Relaxed structures from a DFT study of these cases:
- MoO2Cl2 adsorbed on a full inhibitor layer of butylamine (bound by BuNH2 → C4H10N* + ½ H2; 5.6 per nm²) on bare TiN(100)
- the reaction [C4H10N]* + MoO2Cl2 → Cl* + [C4H10N]MoO2Cl* at a full inhibitor layer of butylamine (bound by BuNH2 → C4H10N* + ½ H2; 5.6 per nm²) on bare TiN(100)
- the reaction MoO2Cl2 → MoO2Cl* + Cl* at a full inhibitor layer of butylamine (bound by BuNH2 → C4H10N* + ½ H2; 5.6 per nm²) on bare TiN(100)
- the reaction MoO2Cl2 → MoO2Cl2* (between the inhibitors) at a full inhibitor layer of butylamine (bound by BuNH2 → C4H10N* + ½ H2; 5.6 per nm²) on bare TiN(100)
- MoO2Cl2 adsorbed on a full inhibitor layer of butylamine (bound by BuNH2 → C4H10N* + ½ H2; 5.6 per nm²), less one molecule per cell, on bare TiN(100)
- the reaction [C4H10N]* + MoO2Cl2 → Cl* + [C4H10N]MoO2Cl* at a full inhibitor layer of butylamine (bound by BuNH2 → C4H10N* + ½ H2; 5.6 per nm²), less one molecule per cell, on bare TiN(100)

They can include metastable forms and reference structures, such as a clean host or a free molecule. Learned potentials proposed many of the starting structures, and made any amorphous part.

A slab (C40Cl2H100MoN90O2Ti80), relaxed in r2SCAN+rVV10 with the first 80 atoms held:
315
Lattice="13.3585 0 0 0 13.3585 0 0 0 32.5" pbc="T T F"
N 0 0 6
N 6.679 0 6
Ti 4.676 0.668 6
Ti 11.355 0.668 6
N 2.672 1.336 6
N 9.351 1.336 6
Ti 0.668 2.004 6
Ti 7.347 2.004 6
N 5.343 2.672 6
N 12.023 2.672 6
Ti 3.34 3.34 6
Ti 10.019 3.34 6
N 1.336 4.008 6
N 8.015 4.008 6
Ti 6.011 4.676 6
Ti 12.691 4.676 6
N 4.008 5.343 6
N 10.687 5.343 6
Ti 2.004 6.011 6
Ti 8.683 6.011 6
N 0 6.679 6
N 6.679 6.679 6
Ti 4.676 7.347 6
Ti 11.355 7.347 6
N 2.672 8.015 6
N 9.351 8.015 6
Ti 0.668 8.683 6
Ti 7.347 8.683 6
N 5.343 9.351 6
N 12.023 9.351 6
Ti 3.34 10.019 6
Ti 10.019 10.019 6
N 1.336 10.687 6
N 8.015 10.687 6
Ti 6.011 11.355 6
Ti 12.691 11.355 6
N 4.008 12.023 6
N 10.687 12.023 6
Ti 2.004 12.691 6
Ti 8.683 12.691 6
Ti 0 0 8.112
Ti 6.679 0 8.112
N 4.676 0.668 8.112
N 11.355 0.668 8.112
Ti 2.672 1.336 8.112
Ti 9.351 1.336 8.112
N 0.668 2.004 8.112
N 7.347 2.004 8.112
Ti 5.343 2.672 8.112
Ti 12.023 2.672 8.112
N 3.34 3.34 8.112
N 10.019 3.34 8.112
Ti 1.336 4.008 8.112
Ti 8.015 4.008 8.112
N 6.011 4.676 8.112
N 12.691 4.676 8.112
Ti 4.008 5.343 8.112
Ti 10.687 5.343 8.112
N 2.004 6.011 8.112
N 8.683 6.011 8.112
Ti 0 6.679 8.112
Ti 6.679 6.679 8.112
N 4.676 7.347 8.112
N 11.355 7.347 8.112
Ti 2.672 8.015 8.112
Ti 9.351 8.015 8.112
N 0.668 8.683 8.112
N 7.347 8.683 8.112
Ti 5.343 9.351 8.112
Ti 12.023 9.351 8.112
N 3.34 10.019 8.112
N 10.019 10.019 8.112
Ti 1.336 10.687 8.112
Ti 8.015 10.687 8.112
N 6.011 11.355 8.112
N 12.691 11.355 8.112
Ti 4.008 12.023 8.112
Ti 10.687 12.023 8.112
N 2.004 12.691 8.112
N 8.683 12.691 8.112
N 6.682 0.002 10.247
Ti 4.69 0.664 10.224
N 2.679 1.333 10.235
Ti 0.662 1.979 10.218
Ti 7.361 2.01 10.228
N 5.346 2.671 10.237
Ti 3.339 3.33 10.227
Ti 10.017 3.341 10.248
N 1.33 4.005 10.233
N 8.01 4.012 10.245
Ti 5.997 4.68 10.228
Ti 12.673 4.692 10.241
N 4.006 5.34 10.243
Ti 2.013 6.011 10.223
Ti 8.703 6.006 10.236
N 6.685 6.678 10.238
N 13.355 6.68 10.246
Ti 11.335 7.334 10.232
Ti 4.677 7.35 10.221
N 2.672 8.014 10.229
Ti 0.666 8.672 10.221
Ti 7.345 8.681 10.232
N 12.022 9.35 10.239
N 5.344 9.351 10.245
Ti 3.339 10.015 10.227
Ti 10.016 10.011 10.229
N 1.341 10.682 10.24
N 8.019 10.692 10.236
Ti 6.017 11.35 10.226
Ti 12.704 11.364 10.22
N 4.008 12.02 10.23
Ti 2.001 12.695 10.212
Ti 8.675 12.719 10.243
Ti 11.354 0.682 10.266
N 9.356 1.344 10.277
N 12.028 2.678 10.264
N 10.686 5.339 10.261
N 9.347 8.015 10.252
N 10.683 12.024 10.26
N 13.354 13.352 10.251
N 0.693 1.992 12.245
Ti 5.337 2.666 12.219
Ti 1.35 4.025 12.206
Ti 6.669 6.689 12.221
Ti 2.682 8 12.212
Ti 12.02 9.349 12.22
Ti 8.01 10.682 12.216
Ti 4.012 12.02 12.209
N 4.687 0.66 12.307
N 11.37 0.675 12.337
N 7.334 2.017 12.33
N 3.334 3.318 12.332
N 10.031 3.35 12.278
N 5.971 4.687 12.334
N 12.72 4.695 12.312
N 2.009 6.009 12.326
N 8.667 6.009 12.308
N 4.683 7.346 12.285
N 11.328 7.364 12.345
N 0.681 8.676 12.284
N 10.024 10.029 12.305
N 6.012 11.339 12.282
N 12.694 11.313 12.313
N 2.03 12.693 12.298
Ti 9.282 1.388 12.409
Ti 10.688 5.337 12.377
N 7.33 8.692 12.362
N 3.334 10.011 12.353
N 8.648 12.694 12.371
Ti 0.073 13.298 12.373
Ti 10.685 12.018 12.455
Ti 2.675 1.333 12.569
Ti 12.081 2.671 12.562
Ti 7.979 4.043 12.59
Ti 4.012 5.354 12.598
Ti 0.007 6.713 12.586
Ti 9.353 8.022 12.645
Ti 5.336 9.357 12.598
Ti 1.349 10.648 12.587
Ti 6.661 13.338 12.624
O 9.754 1.387 14.323
O 13.077 13.287 14.25
H 0.15 1.984 14.396
N 2.633 1.271 14.484
N 7.892 3.985 14.461
N 3.862 5.474 14.498
N 0.022 6.911 14.471
N 9.139 8.15 14.535
N 5.154 9.386 14.507
N 1.28 10.825 14.482
N 10.563 12.108 14.527
N 6.361 13.264 14.518
Mo 11.445 0.778 14.585
N 12.697 2.577 14.565
H 5.371 0.004 14.734
Cl 10.707 5.12 14.743
H 8.2 8.477 14.745
H 0.427 11.353 14.668
H 9.578 12.271 14.724
H 2.901 5.511 14.827
H 4.183 9.452 14.798
H 2.072 0.544 14.921
H 8.678 4.484 14.88
H 12.536 6.522 14.893
H 1.743 7.955 15.003
H 13.056 4.587 15.067
H 11.161 10.157 15.072
H 7.472 2.087 15.194
H 3.226 3.147 15.196
H 6.129 3.205 15.23
H 5.753 5.909 15.275
H 3.087 11.523 15.327
H 4.432 1.896 15.386
C 7.213 3.131 15.4
H 1.005 3.481 15.446
C 3.347 2.085 15.453
C 13.268 3.602 15.475
C 0.958 7.341 15.475
H 6.968 9.769 15.461
C 11.065 11.157 15.522
C 4.782 5.515 15.612
H 10.737 7.309 15.553
C 2.178 10.958 15.609
H 8.098 0.091 15.658
C 6.013 9.26 15.663
C 7.11 12.975 15.726
C 9.862 7.916 15.766
H 12.068 11.464 15.827
H 7.289 11.891 15.835
H 1.47 6.469 15.911
H 6.261 8.204 15.862
H 2.533 9.965 15.926
H 4.992 4.499 15.976
H 10.233 8.852 16.182
H 0.075 9.132 16.281
H 8.501 6.377 16.4
H 4.098 7.355 16.501
H 1.191 12.65 16.504
H 9.693 3.56 16.618
C 0.317 8.12 16.623
H 9.286 10.481 16.553
H 5.158 10.917 16.709
H 6.128 1.176 16.803
C 4.253 6.31 16.792
C 9 7.253 16.831
C 10.17 11.099 16.759
C 1.513 11.643 16.799
Cl 11.557 0.63 16.947
C 2.904 1.848 16.887
H 1.811 1.929 16.947
H 9.085 1.957 16.858
C 7.559 3.454 16.851
C 12.824 3.558 16.928
H 12.718 7.645 16.872
C 5.401 9.87 16.917
C 6.394 0.129 16.971
H 11.732 3.578 16.966
H 7.447 4.531 17.024
H 3.259 5.92 17.049
H 0.59 11.104 17.039
H 9.806 12.107 16.969
H 8.21 7.957 17.118
H 4.445 9.372 17.125
H 5.441 12.953 17.082
H 3.155 0.821 17.174
C 8.967 2.988 17.202
H 13.054 5.66 17.268
H 13.125 2.617 17.391
H 6.839 2.964 17.516
H 3.292 3.844 17.556
H 2.133 8.666 17.65
C 0.029 4.724 17.723
H 1.126 4.719 17.651
H 4.639 2.748 17.777
H 6.11 6.69 17.806
H 11.408 9.64 17.753
H 3.33 12.207 17.812
C 3.548 2.824 17.861
H 10.36 5.942 17.853
C 1.196 8.141 17.869
H 7.253 10.262 17.919
C 5.147 6.213 18.019
C 10.915 10.59 17.985
C 2.377 11.719 18.049
H 8.169 0.504 18.125
C 9.79 6.853 18.072
H 1.483 7.112 18.108
C 6.297 9.777 18.143
H 5.374 5.159 18.213
H 11.716 11.305 18.204
C 7.201 0.011 18.257
H 10.531 7.629 18.301
H 6.53 8.729 18.349
H 2.638 10.708 18.379
H 7.425 12.319 18.457
C 9.312 3.068 18.68
H 1.416 0.121 18.871
H 10.301 2.643 18.866
H 0.233 9.798 18.896
H 9.316 4.097 19.041
H 9.223 9.706 19.012
H 8.106 5.922 19.082
H 4.198 7.859 19.065
C 0.523 8.763 19.083
C 12.971 4.699 19.187
C 10.023 10.426 19.204
H 5.374 11.438 19.185
C 1.679 12.465 19.178
H 6.316 1.692 19.31
H 8.593 2.513 19.288
C 3.127 2.607 19.305
H 11.885 4.776 19.282
C 8.896 6.648 19.289
C 4.509 6.83 19.255
H 12.974 8.21 19.345
C 6.473 0.62 19.45
H 2.043 2.699 19.412
C 5.674 10.408 19.38
H 3.616 6.27 19.547
H 9.556 11.377 19.475
H 0.751 11.963 19.462
H 5.488 0.166 19.588
H 8.411 7.586 19.573
H 3.409 1.611 19.653
H 13.272 3.764 19.667
H 0.058 5.524 19.749
H 4.78 9.864 19.693
H 3.593 3.337 19.971
H 1.183 8.752 19.953
H 5.194 6.838 20.105
H 10.587 10.071 20.07
H 2.309 12.531 20.068
H 9.46 6.29 20.153
H 6.371 10.415 20.22
H 7.035 0.485 20.376

A slab (C36ClH90N89Ti80), relaxed in r2SCAN+rVV10 with the first 80 atoms held:
296
Lattice="13.3585 0 0 0 13.3585 0 0 0 32.5" pbc="T T F"
N 0 0 6
N 6.679 0 6
Ti 4.676 0.668 6
Ti 11.355 0.668 6
N 2.672 1.336 6
N 9.351 1.336 6
Ti 0.668 2.004 6
Ti 7.347 2.004 6
N 5.343 2.672 6
N 12.023 2.672 6
Ti 3.34 3.34 6
Ti 10.019 3.34 6
N 1.336 4.008 6
N 8.015 4.008 6
Ti 6.011 4.676 6
Ti 12.691 4.676 6
N 4.008 5.343 6
N 10.687 5.343 6
Ti 2.004 6.011 6
Ti 8.683 6.011 6
N 0 6.679 6
N 6.679 6.679 6
Ti 4.676 7.347 6
Ti 11.355 7.347 6
N 2.672 8.015 6
N 9.351 8.015 6
Ti 0.668 8.683 6
Ti 7.347 8.683 6
N 5.343 9.351 6
N 12.023 9.351 6
Ti 3.34 10.019 6
Ti 10.019 10.019 6
N 1.336 10.687 6
N 8.015 10.687 6
Ti 6.011 11.355 6
Ti 12.691 11.355 6
N 4.008 12.023 6
N 10.687 12.023 6
Ti 2.004 12.691 6
Ti 8.683 12.691 6
Ti 0 0 8.112
Ti 6.679 0 8.112
N 4.676 0.668 8.112
N 11.355 0.668 8.112
Ti 2.672 1.336 8.112
Ti 9.351 1.336 8.112
N 0.668 2.004 8.112
N 7.347 2.004 8.112
Ti 5.343 2.672 8.112
Ti 12.023 2.672 8.112
N 3.34 3.34 8.112
N 10.019 3.34 8.112
Ti 1.336 4.008 8.112
Ti 8.015 4.008 8.112
N 6.011 4.676 8.112
N 12.691 4.676 8.112
Ti 4.008 5.343 8.112
Ti 10.687 5.343 8.112
N 2.004 6.011 8.112
N 8.683 6.011 8.112
Ti 0 6.679 8.112
Ti 6.679 6.679 8.112
N 4.676 7.347 8.112
N 11.355 7.347 8.112
Ti 2.672 8.015 8.112
Ti 9.351 8.015 8.112
N 0.668 8.683 8.112
N 7.347 8.683 8.112
Ti 5.343 9.351 8.112
Ti 12.023 9.351 8.112
N 3.34 10.019 8.112
N 10.019 10.019 8.112
Ti 1.336 10.687 8.112
Ti 8.015 10.687 8.112
N 6.011 11.355 8.112
N 12.691 11.355 8.112
Ti 4.008 12.023 8.112
Ti 10.687 12.023 8.112
N 2.004 12.691 8.112
N 8.683 12.691 8.112
N -0.001 0 10.237
Ti 11.338 0.633 10.22
Ti 4.681 0.665 10.224
N 2.679 1.331 10.249
N 9.352 1.339 10.241
Ti 0.702 1.99 10.214
Ti 7.355 2.006 10.237
N 5.346 2.67 10.236
Ti 3.34 3.33 10.229
Ti 9.99 3.369 10.218
N 1.333 4.009 10.233
Ti 6.003 4.679 10.227
Ti 12.686 4.73 10.221
N 4.009 5.34 10.243
Ti 2.019 6.008 10.225
Ti 8.704 6.001 10.246
N 6.686 6.679 10.238
Ti 11.333 7.333 10.243
Ti 4.677 7.357 10.22
N 2.673 8.019 10.232
Ti 0.665 8.675 10.231
Ti 7.35 8.681 10.233
N 12.023 9.347 10.241
N 5.346 9.353 10.249
Ti 3.339 10.024 10.232
Ti 10.023 10.022 10.229
N 8.017 10.685 10.237
Ti 6.018 11.35 10.227
Ti 12.695 11.358 10.238
N 4.01 12.021 10.235
Ti 2.004 12.691 10.231
Ti 8.673 12.697 10.243
N 6.683 0.002 10.255
N 12.025 2.675 10.254
N 8.006 4.01 10.25
N 10.689 5.344 10.263
N 0.002 6.689 10.253
N 9.349 8.011 10.255
N 1.336 10.687 10.257
N 10.684 12.019 10.258
Ti 13.352 0.01 12.227
Ti 9.362 1.345 12.241
Ti 5.335 2.671 12.218
Ti 12.032 2.676 12.217
Ti 1.337 3.998 12.212
Ti 6.672 6.682 12.217
Ti 2.685 8.02 12.213
Ti 12.019 9.347 12.221
Ti 8.016 10.685 12.221
Ti 4.022 12.015 12.218
N 4.692 0.664 12.298
N 11.365 0.689 12.335
N 0.652 2.013 12.336
N 7.349 2.022 12.337
N 3.333 3.308 12.334
N 10.033 3.326 12.276
N 5.98 4.685 12.325
N 12.72 4.671 12.303
N 2.026 6.01 12.319
N 8.67 5.989 12.33
N 4.685 7.351 12.28
N 0.675 8.684 12.31
N 10.025 10.012 12.275
N 6.018 11.346 12.291
N 2.014 12.703 12.327
Ti 10.704 5.327 12.383
N 11.342 7.362 12.362
N 7.339 8.686 12.364
N 3.336 10.02 12.357
N 12.675 11.354 12.372
N 8.66 12.696 12.382
Ti 2.668 1.319 12.583
Ti 7.991 4.005 12.599
Ti 4.01 5.357 12.571
Ti 0.031 6.7 12.601
Ti 9.36 8.018 12.622
Ti 5.344 9.354 12.589
Ti 1.34 10.697 12.591
Ti 10.69 12.018 12.574
Ti 6.661 13.356 12.606
N 2.724 1.197 14.505
H 10.174 2.555 14.496
N 8.013 3.998 14.493
N 3.969 5.435 14.477
N 0.153 6.745 14.494
N 9.204 8.146 14.518
N 5.2 9.359 14.511
N 1.262 10.741 14.516
N 10.494 11.959 14.485
N 6.319 13.344 14.512
H 5.339 0.168 14.72
H 8.561 4.785 14.84
Cl 10.937 5.022 14.793
H 8.261 8.409 14.786
H 4.235 9.341 14.828
H 9.541 12.153 14.773
H 2.405 0.337 14.94
H 3.047 5.541 14.886
H 12.734 6.202 14.883
H 0.33 10.547 14.873
H 9.615 0.96 15.024
H 7.275 2.171 15.106
H 5.944 5.693 15.108
H 1.888 7.732 15.097
H 3.015 3.147 15.199
H 12.053 1.115 15.322
H 3.086 11.413 15.275
C 10.036 1.914 15.37
H 4.394 2.099 15.437
H 10.96 7.506 15.421
H 7.032 9.764 15.417
H 11.651 10.472 15.419
C 3.287 2.119 15.472
C 7.765 3.045 15.547
C 4.983 5.33 15.499
C 1.091 7.101 15.521
C 6.096 9.225 15.634
C 2.19 10.87 15.613
C 11.271 11.493 15.609
C 10.032 8.01 15.696
C 7.031 12.963 15.713
H 8.064 13.325 15.652
H 5.165 4.274 15.759
H 6.381 8.17 15.802
H 7.101 11.865 15.812
H 12.16 12.124 15.755
H 1.591 6.198 15.915
H 2.553 9.881 15.947
C 11.394 1.658 16.007
H 10.312 8.998 16.089
C 9.042 2.621 16.28
H 11.872 2.607 16.262
H 7.065 3.464 16.289
H 8.916 6.314 16.386
H 0.131 8.808 16.425
H 4.494 7.141 16.547
H 1.275 12.585 16.551
H 9.521 3.512 16.701
C 0.459 7.804 16.721
H 9.561 10.848 16.725
C 4.611 6.075 16.77
C 9.313 7.247 16.803
H 5.261 10.836 16.776
C 1.579 11.567 16.825
H 11.307 1.065 16.923
H 6.268 1.254 16.85
C 2.853 1.833 16.902
C 5.506 9.778 16.925
C 10.451 11.471 16.892
C 6.397 0.174 16.978
H 1.758 1.875 16.961
H 12.911 7.256 17.001
H 8.772 1.979 17.127
H 3.623 5.73 17.099
H 8.449 7.841 17.126
H 4.553 9.27 17.122
H 0.653 11.04 17.089
H 10.08 12.483 17.091
H 5.385 13.117 17.087
H 3.142 0.807 17.161
H 6.556 6.359 17.647
H 2.314 8.4 17.645
H 3.151 3.815 17.66
H 10.976 6.238 17.697
H 4.559 2.783 17.786
H 11.68 9.993 17.844
H 3.425 12.114 17.788
C 3.47 2.797 17.905
C 5.608 5.872 17.902
C 1.394 7.871 17.922
H 7.369 10.12 17.938
H 5.837 4.804 17.995
C 10.185 6.929 18.008
C 2.49 11.601 18.043
H 8.215 0.291 18.117
C 6.414 9.619 18.136
C 11.216 10.953 18.1
H 1.704 6.853 18.185
C 7.197 13.268 18.246
H 6.655 8.56 18.276
H 2.777 10.579 18.311
H 12.039 11.64 18.328
H 10.684 7.842 18.355
H 7.303 12.191 18.402
H 8.884 5.399 18.824
H 0.45 9.558 18.908
H 1.536 13.301 18.994
C 9.384 6.316 19.149
H 4.766 7.436 19.146
C 0.759 8.536 19.135
H 9.532 10.059 19.128
C 5.082 6.393 19.232
C 1.839 12.28 19.24
H 6.505 1.642 19.347
C 3.11 2.485 19.35
C 10.331 10.779 19.326
H 5.495 11.215 19.286
C 5.787 10.169 19.41
C 6.564 0.557 19.469
H 2.028 2.524 19.504
H 8.609 7.006 19.496
H 13.226 7.988 19.454
H 5.545 0.191 19.624
H 3.448 1.486 19.63
H 4.21 5.817 19.552
H 0.945 11.738 19.557
H 9.861 11.725 19.609
H 4.884 9.613 19.673
H 3.571 3.196 20.038
H 10.016 6.068 20.004
H 5.833 6.334 20.022
H 1.448 8.576 19.981
H 2.518 12.329 20.094
H 10.899 10.417 20.185
H 6.473 10.11 20.257
H 7.132 0.351 20.378

A molecule (C4ClH10MoNO2), relaxed in r2SCAN+rVV10:
19
C4ClH10MoNO2
C -1.635 -0.09 2.6
C -0.503 0.508 1.775
C -0.58 0.104 0.308
C 0.554 0.704 -0.514
N 0.498 0.311 -1.918
H -2.607 0.244 2.232
H -1.619 -1.18 2.553
H -1.558 0.2 3.649
H -0.524 1.6 1.854
H 0.461 0.188 2.184
H -1.54 0.421 -0.115
H -0.538 -0.986 0.217
H 0.531 1.798 -0.453
H 1.517 0.386 -0.107
H -0.335 0.639 -2.395
Mo 1.615 -1.004 -2.749
O 0.73 -1.744 -3.982
O 2.06 -2.113 -1.551
Cl 3.473 0.016 -3.59

A slab (C36Cl2H90MoN89O2Ti80), relaxed in r2SCAN+rVV10 with the first 80 atoms held:
300
Lattice="13.3585 0 0 0 13.3585 0 0 0 30" pbc="T T F"
N 0 0 6
N 6.679 0 6
Ti 4.676 0.668 6
Ti 11.355 0.668 6
N 2.672 1.336 6
N 9.351 1.336 6
Ti 0.668 2.004 6
Ti 7.347 2.004 6
N 5.343 2.672 6
N 12.023 2.672 6
Ti 3.34 3.34 6
Ti 10.019 3.34 6
N 1.336 4.008 6
N 8.015 4.008 6
Ti 6.011 4.676 6
Ti 12.691 4.676 6
N 4.008 5.343 6
N 10.687 5.343 6
Ti 2.004 6.011 6
Ti 8.683 6.011 6
N 0 6.679 6
N 6.679 6.679 6
Ti 4.676 7.347 6
Ti 11.355 7.347 6
N 2.672 8.015 6
N 9.351 8.015 6
Ti 0.668 8.683 6
Ti 7.347 8.683 6
N 5.343 9.351 6
N 12.023 9.351 6
Ti 3.34 10.019 6
Ti 10.019 10.019 6
N 1.336 10.687 6
N 8.015 10.687 6
Ti 6.011 11.355 6
Ti 12.691 11.355 6
N 4.008 12.023 6
N 10.687 12.023 6
Ti 2.004 12.691 6
Ti 8.683 12.691 6
Ti 0 0 8.112
Ti 6.679 0 8.112
N 4.676 0.668 8.112
N 11.355 0.668 8.112
Ti 2.672 1.336 8.112
Ti 9.351 1.336 8.112
N 0.668 2.004 8.112
N 7.347 2.004 8.112
Ti 5.343 2.672 8.112
Ti 12.023 2.672 8.112
N 3.34 3.34 8.112
N 10.019 3.34 8.112
Ti 1.336 4.008 8.112
Ti 8.015 4.008 8.112
N 6.011 4.676 8.112
N 12.691 4.676 8.112
Ti 4.008 5.343 8.112
Ti 10.687 5.343 8.112
N 2.004 6.011 8.112
N 8.683 6.011 8.112
Ti 0 6.679 8.112
Ti 6.679 6.679 8.112
N 4.676 7.347 8.112
N 11.355 7.347 8.112
Ti 2.672 8.015 8.112
Ti 9.351 8.015 8.112
N 0.668 8.683 8.112
N 7.347 8.683 8.112
Ti 5.343 9.351 8.112
Ti 12.023 9.351 8.112
N 3.34 10.019 8.112
N 10.019 10.019 8.112
Ti 1.336 10.687 8.112
Ti 8.015 10.687 8.112
N 6.011 11.355 8.112
N 12.691 11.355 8.112
Ti 4.008 12.023 8.112
Ti 10.687 12.023 8.112
N 2.004 12.691 8.112
N 8.683 12.691 8.112
N 6.683 -0.001 10.25
N 13.353 0.004 10.243
Ti 4.674 0.633 10.24
Ti 11.374 0.67 10.234
N 9.355 1.339 10.237
Ti 0.656 1.987 10.218
Ti 7.337 2.008 10.22
N 5.338 2.663 10.238
N 12.021 2.68 10.247
Ti 3.345 3.34 10.231
Ti 10.014 3.35 10.228
N 1.335 4.001 10.236
N 8.011 4.01 10.244
Ti 6.007 4.678 10.228
Ti 12.692 4.684 10.231
N 4.01 5.342 10.239
N 10.687 5.346 10.235
Ti 2.009 6.009 10.216
Ti 8.685 6.013 10.226
N 0 6.678 10.248
N 6.68 6.678 10.231
Ti 4.674 7.346 10.218
Ti 11.349 7.343 10.229
N 2.672 8.021 10.237
N 9.351 8.015 10.242
Ti 0.665 8.677 10.232
Ti 7.351 8.683 10.227
N 5.347 9.35 10.245
N 12.025 9.355 10.242
Ti 3.352 10.037 10.242
Ti 10.022 10.014 10.232
N 1.332 10.678 10.242
N 8.016 10.688 10.24
Ti 6.006 11.356 10.243
Ti 12.684 11.379 10.226
N 10.685 12.025 10.247
Ti 8.689 12.689 10.235
N 2.674 1.331 10.252
N 4.005 12.018 10.268
Ti 1.991 12.683 10.374
Ti 9.352 1.349 12.211
Ti 5.334 2.681 12.221
Ti 1.35 4.009 12.209
Ti 10.678 5.357 12.223
Ti 6.679 6.665 12.213
Ti 2.675 8.009 12.217
Ti 12.008 9.333 12.219
Ti 8.021 10.684 12.224
N 4.687 0.673 12.338
N 11.322 0.708 12.304
N 0.677 2.039 12.293
N 7.354 2.015 12.298
N 3.344 3.349 12.305
N 10.001 3.353 12.319
N 2.021 6.002 12.301
N 8.679 6.011 12.309
N 4.682 7.344 12.293
N 11.349 7.351 12.319
N 0.664 8.664 12.339
N 7.36 8.674 12.315
N 3.349 9.983 12.335
N 10.016 9.993 12.319
N 6.041 11.344 12.321
N 12.641 11.339 12.326
N 8.696 12.694 12.328
Ti 13.351 0.028 12.437
N 5.992 4.676 12.355
N 12.695 4.688 12.363
Ti 4.063 11.988 12.392
N 2 12.664 12.353
Ti 2.671 1.323 12.474
Ti 6.705 0.043 12.607
Ti 12.007 2.699 12.601
Ti 8.016 4.01 12.589
Ti 3.99 5.358 12.603
Ti 0.009 6.661 12.61
Ti 9.354 8.01 12.617
Ti 5.373 9.291 12.596
Ti 1.318 10.667 12.624
Ti 10.696 12.021 12.645
O 13.356 0.073 14.368
O 1.321 10.832 14.422
Mo 1.705 12.771 14.416
N 6.79 0.176 14.502
N 2.609 1.405 14.545
N 12.035 2.647 14.499
N 8.003 4.036 14.496
N 3.839 5.487 14.505
N 0.133 6.732 14.52
N 9.353 7.867 14.522
N 5.517 9.249 14.492
N 10.526 12.048 14.527
H 9.57 12.315 14.749
H 1.776 1.951 14.758
H 11.503 1.855 14.859
H 4.372 2.507 14.942
H 7.132 3.732 14.924
H 2.896 5.54 14.885
H 8.571 7.322 14.882
Cl 4.052 11.972 14.866
H 5.932 13.19 14.931
H 0.368 3.747 15.018
H 1.727 8.011 15.029
H 0.172 8.784 15.003
H 4.636 9.131 14.988
H 6.536 11.004 15.037
H 8.548 1.153 15.06
H 9.77 4.966 15.088
H 5.743 6.049 15.147
H 13.079 6.017 15.111
H 7.485 9.52 15.125
H 11.045 8.855 15.23
C 0.666 7.848 15.292
C 6.489 9.94 15.323
C 7.756 0.53 15.508
C 3.663 1.842 15.469
C 12.999 3.063 15.488
C 9.003 4.298 15.508
C 4.838 5.567 15.548
H 12.268 11.461 15.516
C 10.31 8.117 15.58
H 4.231 0.967 15.789
H 9.541 3.377 15.784
H 10.885 7.203 15.808
C 11.258 11.806 15.756
H 0.2 2.186 15.851
H 5.154 4.558 15.867
H 8.254 12.986 15.904
H 12.146 0.318 16.298
H 10.76 11 16.314
H 6.764 2.228 16.39
H 2.75 3.558 16.397
H 11.871 4.671 16.383
H 2.565 9.668 16.435
H 7.941 5.886 16.478
H 4.152 7.371 16.479
H 10.402 0.247 16.58
H 9.174 9.588 16.643
C 7.15 1.252 16.706
C 3.095 2.557 16.687
C 12.387 3.756 16.702
C 11.337 13.038 16.662
C 8.395 4.927 16.754
C 4.356 6.336 16.771
C 0.536 7.69 16.798
C 6.164 9.861 16.812
C 9.644 8.622 16.856
H 5.075 9.909 16.932
Cl 1.489 12.804 16.855
H 6.277 0.683 17.044
H 2.222 1.99 17.02
H 12.87 7.368 17.016
H 11.613 3.097 17.115
H 7.563 4.294 17.09
H 3.396 5.91 17.096
H 8.824 7.94 17.118
H 1.198 6.891 17.153
H 6.483 8.893 17.218
H 0.206 9.79 17.152
H 6.38 11.94 17.226
H 0.851 4.692 17.348
H 4.982 3.176 17.531
C 2.291 9.423 17.464
H 7.859 11.031 17.467
H 8.968 2.033 17.555
H 10.191 5.769 17.572
H 6.297 6.717 17.594
C 0.836 8.986 17.551
C 6.774 10.998 17.62
C 4.073 2.653 17.848
C 0.059 4.067 17.777
H 2.949 8.635 17.834
H 11.434 9.396 17.762
C 8.123 1.409 17.867
C 9.372 5.122 17.903
C 5.343 6.299 17.929
C 10.589 8.76 18.042
H 2.463 10.326 18.05
H 8.548 0.427 18.109
H 4.385 1.64 18.123
H 0.545 3.134 18.078
C 11.583 12.687 18.122
H 9.832 4.161 18.153
H 5.55 5.255 18.191
H 12.438 12.005 18.186
H 11.015 7.78 18.286
H 10.714 12.147 18.519
H 12.766 1.062 18.611
H 0.553 8.857 18.602
H 12.367 5.707 18.74
H 3.126 4.351 18.818
H 11.033 1.277 18.907
H 7.019 2.968 18.902
H 8.258 6.675 18.935
C 11.861 0.563 18.967
C 12.831 4.753 19.002
H 4.772 8.118 18.968
C 7.472 1.997 19.112
C 3.479 3.347 19.066
C 8.726 5.711 19.149
H 9.481 10.32 19.062
C 6.46 10.897 19.105
C 4.873 7.049 19.167
C 9.906 9.337 19.274
H 5.381 10.92 19.273
H 6.68 1.342 19.482
H 2.626 2.784 19.453
H 12.066 4.128 19.469
H 7.949 5.051 19.54
H 3.901 6.682 19.507
H 6.842 9.963 19.526
H 9.09 8.694 19.613
H 0.242 4.953 19.75
H 6.905 11.721 19.668
H 8.199 2.134 19.915
H 4.211 3.44 19.871
H 9.462 5.868 19.94
H 12.009 0.311 20.02
H 5.58 6.93 19.99
H 10.607 9.451 20.103
